Relaxed surfaces of Hg2Ni3O8 (C2/m)

Miller indices refer to the conventional cell with roughly a = 10.8 Å, b = 5.7 Å, c = 4.8 Å, beta = 109.0°. A slab's termination, or an adsorbate's site, needn't be the most stable one. Unless it was free, the lattice is the bulk crystal's, which may come from another functional.

A (201) slab (16 Hg, 24 Ni and 64 O atoms), relaxed in r2SCAN+U:
104
Lattice="8.7504 0 0 3.7137 10.7794 0 0 0 26.4068" pbc="T T F"
O 9.184 5.291 7.04
O 10.517 9.083 6.982
O 9.377 4.027 7.181
O 7.567 0.732 7.611
Hg 5.591 1.039 7.879
Ni 11.823 9.799 7.916
O 3.673 1.742 7.961
Hg 7.446 6.161 7.965
O 5.597 7.114 7.97
O 4.808 4.396 8.315
O 6.786 9.763 8.409
Hg 9.494 8.327 8.49
Ni 3.187 3.463 8.6
Ni 4.13 6.154 8.574
Ni 2.336 0.724 8.665
Ni 5.203 8.776 8.68
O 2.594 5.208 8.797
O 3.563 8.026 8.784
O 1.667 2.403 8.916
O 4.476 10.439 8.945
Hg 8.286 2.568 8.974
O 6.261 2.502 9.882
O 7.138 4.911 9.872
O 8.088 7.864 9.919
O 8.931 10.38 9.949
Ni 5.469 4.172 10.092
Ni 7.322 9.554 10.195
O 4.661 5.855 10.298
O 3.789 3.403 10.364
O 5.674 8.703 10.419
O 2.738 0.382 10.465
O 7.321 0.51 11.231
Hg 2.471 5.178 11.218
O 9.185 5.884 11.23
O 8.397 3.143 11.438
O 10.264 8.515 11.439
Hg 4.348 10.543 11.364
Ni 7.696 4.902 11.642
Ni 6.747 2.195 11.664
Ni 8.638 7.57 11.68
Ni 9.556 10.29 11.666
O 6.047 3.97 11.858
O 7.934 9.322 11.936
Hg 3.224 1.946 12.044
O 5.274 1.204 12.148
O 7.125 6.589 12.117
Hg 5.05 7.23 12.074
O 1.103 1.304 12.965
O 1.942 3.709 12.963
O 2.998 6.647 12.961
O 3.824 9.047 12.975
Ni 9.017 2.936 13.208
Ni 10.885 8.296 13.199
O 7.327 2.185 13.432
O 8.153 4.585 13.445
O 9.209 7.523 13.444
O 10.048 9.927 13.442
Hg 6.101 4.002 14.333
O 4.026 4.643 14.29
O 5.877 10.028 14.259
Hg 7.927 9.286 14.362
O 3.217 1.909 14.47
O 5.104 7.262 14.548
Ni 1.595 0.942 14.741
Ni 2.513 3.662 14.727
Ni 4.404 9.036 14.743
Ni 3.455 6.33 14.765
Hg 6.803 0.689 15.043
O 9.637 2.717 14.967
O 11.504 8.089 14.969
O 1.966 5.348 15.177
Hg 8.68 6.054 15.189
O 3.83 10.722 15.176
O 4.699 0.07 15.942
O 5.476 2.529 15.988
O 7.362 7.829 16.042
O 6.49 5.377 16.108
Ni 3.829 1.677 16.212
Ni 5.682 7.06 16.315
O 2.22 0.852 16.457
O 3.063 3.368 16.488
O 4.013 6.321 16.535
O 4.89 8.73 16.525
Hg 11.616 8.664 17.432
O 6.674 0.793 17.462
O 9.484 8.829 17.49
O 7.588 3.206 17.622
O 8.557 6.024 17.609
Ni 5.948 2.456 17.727
Ni 8.815 10.508 17.742
Ni 7.021 5.078 17.833
Ni 7.964 7.769 17.806
Hg 1.657 2.905 17.917
O 4.365 1.468 17.998
O 6.343 6.836 18.091
O 5.554 4.118 18.436
Hg 3.705 5.071 18.441
O 7.478 9.49 18.446
Ni 8.078 1.433 18.491
Hg 5.56 10.193 18.528
O 12.334 10.5 18.796
O 10.525 7.205 19.226
O 9.384 2.149 19.424
O 10.717 5.941 19.366

A (31-1) slab (8 Hg, 12 Ni and 32 O atoms), relaxed in r2SCAN+U with the first 21 atoms held:
52
Lattice="6.7989 0 0 0.0104 7.5007 0 0 0 25.5235" pbc="T T F"
Hg 6.154 2.24 10.917
Ni 2.39 4.329 10.935
Hg 5.425 6.418 10.952
O 0.859 5.386 11.258
O 3.266 5.876 11.475
Ni 1.803 7.006 11.638
O 2.911 0.937 11.924
O 0.191 0.387 11.963
O 2.198 3.942 12.742
O 6.278 3.392 12.781
Ni 0.598 4.824 13.068
O 5.933 5.954 13.23
O 1.541 6.444 13.448
Ni 0 0 13.771
Hg 3.035 2.089 13.788
Hg 3.775 5.411 13.754
O 5.268 1.057 14.094
O 0.876 1.547 14.311
Ni 6.212 2.677 14.474
O 4.611 3.558 14.799
O 0.531 4.108 14.76
O 0.365 5.591 7.194
O 3.998 7.275 7.391
O 6.253 0.456 7.564
Ni 5.582 6.316 7.582
Hg 2.029 6.729 7.718
Ni 4.756 1.245 8.119
Hg 0.765 3.722 8.348
O 3.171 2.221 8.436
O 5.612 2.796 8.535
Ni 4.145 3.845 8.848
O 5.246 5.259 9.01
O 2.603 4.762 9.121
O 1.891 0.193 9.927
O 4.584 0.821 9.885
Ni 2.941 1.662 10.228
O 1.493 2.785 10.414
O 3.895 3.253 10.678
O 3.824 6.585 15.603
O 6.556 7.091 15.579
Ni 4.981 0.498 15.904
O 3.513 1.641 16.054
O 5.947 2.087 16.304
Hg 1.517 0.797 16.499
Ni 4.4 3.162 16.575
Hg 0.424 5.311 17.01
O 2.897 4.08 17.091
O 5.247 4.694 17.215
Ni 3.793 5.826 17.233
O 2.116 6.446 17.618
O 4.783 7.301 17.58
O 3.331 3.31 18.15

A (310) slab (16 Hg, 24 Ni and 64 O atoms), relaxed in r2SCAN+U with the first 42 atoms held:
104
Lattice="4.8748 0 0 1.7625 20.0205 0 0 0 25.9955" pbc="T T F"
Ni 2.437 8.512 10.817
Ni 5.756 18.522 10.817
O 2.989 6.764 10.97
O 6.308 16.774 10.97
Hg 1.668 3.376 11.054
Hg 4.987 13.386 11.054
O 0.663 1.345 11.358
O 3.981 11.355 11.358
Ni 4.875 9.739 11.565
Ni 3.319 19.749 11.565
O 0.893 8.123 11.771
O 4.212 18.133 11.771
Hg 4.763 6.092 12.075
Hg 3.207 16.102 12.075
O 3.442 2.704 12.159
O 1.886 12.714 12.159
Ni 3.994 0.956 12.312
Ni 2.437 10.967 12.312
O 3.252 9.237 12.389
O 1.696 19.248 12.389
O 0.663 4.039 12.998
O 3.981 14.05 12.998
O 2.449 0.288 13.095
O 5.768 10.298 13.095
O 3.179 5.1 13.704
O 1.622 15.11 13.704
Ni 3.994 3.371 13.781
Ni 2.437 13.381 13.781
O 4.545 1.623 13.934
O 2.989 11.634 13.934
Hg 1.668 8.246 14.018
Hg 4.987 18.256 14.018
O 0.663 6.215 14.322
O 3.981 16.225 14.322
Ni 1.556 4.598 14.528
Ni 4.875 14.609 14.528
O 2.449 2.982 14.735
O 5.768 12.992 14.735
Hg 1.444 0.951 15.039
Hg 4.763 10.961 15.039
O 3.442 7.573 15.123
O 1.886 17.583 15.123
O 3.946 3.705 7.23
O 1.297 12.263 7.257
O 1.617 0.646 7.566
O 2.704 1.503 7.596
Ni 5.572 13.819 7.722
O 4.859 15.544 7.75
O 1.538 5.12 7.8
Ni 2.371 3.383 7.979
O 3.812 6.134 8.109
O 1.261 11.259 8.14
Hg 3.316 18.463 8.101
O 3.912 13.259 8.251
O 2.383 16.534 8.276
Ni 3.261 14.968 8.538
Ni 4.789 4.629 8.585
Hg 4.846 7.825 8.615
O 0.818 3.063 8.955
Hg 4.591 1.166 9.053
O 2.018 7.826 9.128
Hg 3.401 11.299 9.071
O 1.668 14.396 9.201
O 5.174 17.868 9.213
Ni 2.393 5.967 9.292
Ni 5.748 16.134 9.292
O 3.178 4.273 9.504
O 3.96 9.264 9.998
O 2.4 19.193 10.044
O 0.795 5.448 10.08
O 4.279 15.306 10.147
O 3.18 0.233 10.726
O 1.618 10.243 10.75
O 4.832 4.105 15.34
Ni 4.003 5.823 15.266
O 3.255 14.102 15.347
Ni 2.435 15.824 15.277
O 5.59 9.097 15.902
O 3.941 18.906 15.933
O 2.499 5.047 16.097
O 5.782 15.1 16.092
O 4.717 -0.001 16.689
Ni 4.136 8.364 16.817
Ni 2.424 18.322 16.816
O 4.5 6.509 16.911
O 3.406 10.132 16.909
O 2.84 16.479 16.968
Hg 3.45 3.166 17.053
Hg 1.432 13.186 17.066
O 2.338 1.208 17.275
Hg 1.651 6.495 17.48
Ni 4.893 19.588 17.465
Ni 1.825 9.625 17.648
Hg 4.843 16.43 17.596
O 2.763 8.108 18.029
O 1.117 11.311 17.964
O 5.891 18.136 18.026
Ni 0.727 0.788 18.092
O 3.766 13.305 18.067
O 4.955 2.377 18.271
O 5.085 8.997 18.334
O 3.293 19.118 18.296
Ni 4.32 10.715 18.392
O 3.665 12.248 18.865

A (310) slab (16 Hg, 24 Ni and 64 O atoms), relaxed in r2SCAN+U with the first 42 atoms held:
104
Lattice="4.8748 0 0 1.7625 20.0205 0 0 0 25.9955" pbc="T T F"
Ni 2.437 8.512 10.817
Ni 5.756 18.522 10.817
O 2.989 6.764 10.97
O 6.308 16.774 10.97
Hg 1.668 3.376 11.054
Hg 4.987 13.386 11.054
O 0.663 1.345 11.358
O 3.981 11.355 11.358
Ni 4.875 9.739 11.565
Ni 3.319 19.749 11.565
O 0.893 8.123 11.771
O 4.212 18.133 11.771
Hg 4.763 6.092 12.075
Hg 3.207 16.102 12.075
O 3.442 2.704 12.159
O 1.886 12.714 12.159
Ni 3.994 0.956 12.312
Ni 2.437 10.967 12.312
O 3.252 9.237 12.389
O 1.696 19.248 12.389
O 0.663 4.039 12.998
O 3.981 14.05 12.998
O 2.449 0.288 13.095
O 5.768 10.298 13.095
O 3.179 5.1 13.704
O 1.622 15.11 13.704
Ni 3.994 3.371 13.781
Ni 2.437 13.381 13.781
O 4.545 1.623 13.934
O 2.989 11.634 13.934
Hg 1.668 8.246 14.018
Hg 4.987 18.256 14.018
O 0.663 6.215 14.322
O 3.981 16.225 14.322
Ni 1.556 4.598 14.528
Ni 4.875 14.609 14.528
O 2.449 2.982 14.735
O 5.768 12.992 14.735
Hg 1.444 0.951 15.039
Hg 4.763 10.961 15.039
O 3.442 7.573 15.123
O 1.886 17.583 15.123
O 3.945 3.7 7.233
O 1.304 12.293 7.201
O 1.616 0.637 7.565
O 2.707 1.494 7.6
Ni 5.587 13.831 7.725
O 1.537 5.117 7.802
O 4.861 15.543 7.762
Ni 2.369 3.378 7.978
O 1.305 11.238 8.018
O 3.81 6.131 8.107
Hg 3.314 18.461 8.098
O 2.39 16.526 8.263
O 3.989 13.264 8.445
Ni 4.787 4.626 8.587
Hg 4.847 7.819 8.615
Ni 3.277 14.974 8.571
Hg 4.588 1.164 9.047
O 0.818 3.06 8.957
O 2.019 7.828 9.126
Hg 3.299 11.278 9.102
O 1.679 14.405 9.221
O 5.182 17.876 9.207
Ni 2.392 5.965 9.291
Ni 5.756 16.144 9.295
O 3.179 4.274 9.509
O 3.963 9.252 10.005
O 2.402 19.192 10.046
O 0.794 5.447 10.081
O 4.285 15.348 10.157
O 3.18 0.233 10.727
O 1.616 10.246 10.747
O 4.833 4.103 15.341
Ni 4.004 5.822 15.266
O 3.256 14.104 15.348
Ni 2.436 15.824 15.278
O 5.601 9.097 15.916
O 3.936 18.905 15.939
O 2.5 5.045 16.097
O 5.786 15.092 16.092
O 6.469 20.017 16.688
Ni 4.137 8.364 16.818
Ni 2.416 18.318 16.815
O 4.502 6.508 16.912
O 3.403 10.129 16.901
Hg 3.448 3.161 17.044
O 2.84 16.484 16.97
Hg 1.461 13.17 17.057
O 2.326 1.203 17.279
Hg 1.652 6.485 17.484
Ni 4.88 19.581 17.464
Ni 1.82 9.618 17.636
Hg 4.849 16.398 17.598
O 2.761 8.107 18.024
O 1.137 11.306 17.976
O 3.746 13.285 18.038
O 5.874 18.131 18.016
Ni 0.717 0.782 18.094
O 4.93 2.362 18.283
O 5.087 8.993 18.334
O 3.283 19.114 18.298
Ni 4.336 10.713 18.397
O 3.685 12.249 18.869
